Relaxed point defects in Al12Pd7 (P3m1)

Each is one defect in a periodic cell, named by the atoms that it adds and removes. Nearby atoms may have rearranged, and its site needn't be the most stable one. Unless it was free, the lattice is the bulk crystal's, which may come from another functional.

One interstitial He atom (Al12HePd7), relaxed in r2SCAN with the lattice free:
20
Lattice="0 0 -5.1177 -4.284 -7.4202 0 0 14.8403 -5.1177" pbc="T T T"
Al -2.546 8.415 -8.475
Al -0.066 12.712 -8.475
Al -2.168 6.115 -6.985
Al -0.066 9.847 -6.268
Pd -2.235 1.206 -5.972
Pd -0.066 4.901 -6.014
Pd -2.181 8.626 -5.972
Pd -0.066 12.29 -5.972
Al -2.174 3.684 -5.291
Al -0.066 7.335 -5.291
Pd -2.231 -1.296 -4.4
Pd -0.066 2.454 -4.4
Pd -2.184 6.124 -4.4
He -0.066 9.847 -3.477
Al -1.869 0.995 -3.357
Al -0.066 4.901 -3.398
Al -2.247 -1.306 -1.867
Al -0.066 2.473 -1.867
Al -0.066 -0.046 -0.315
Al -2.242 -3.737 -0.174
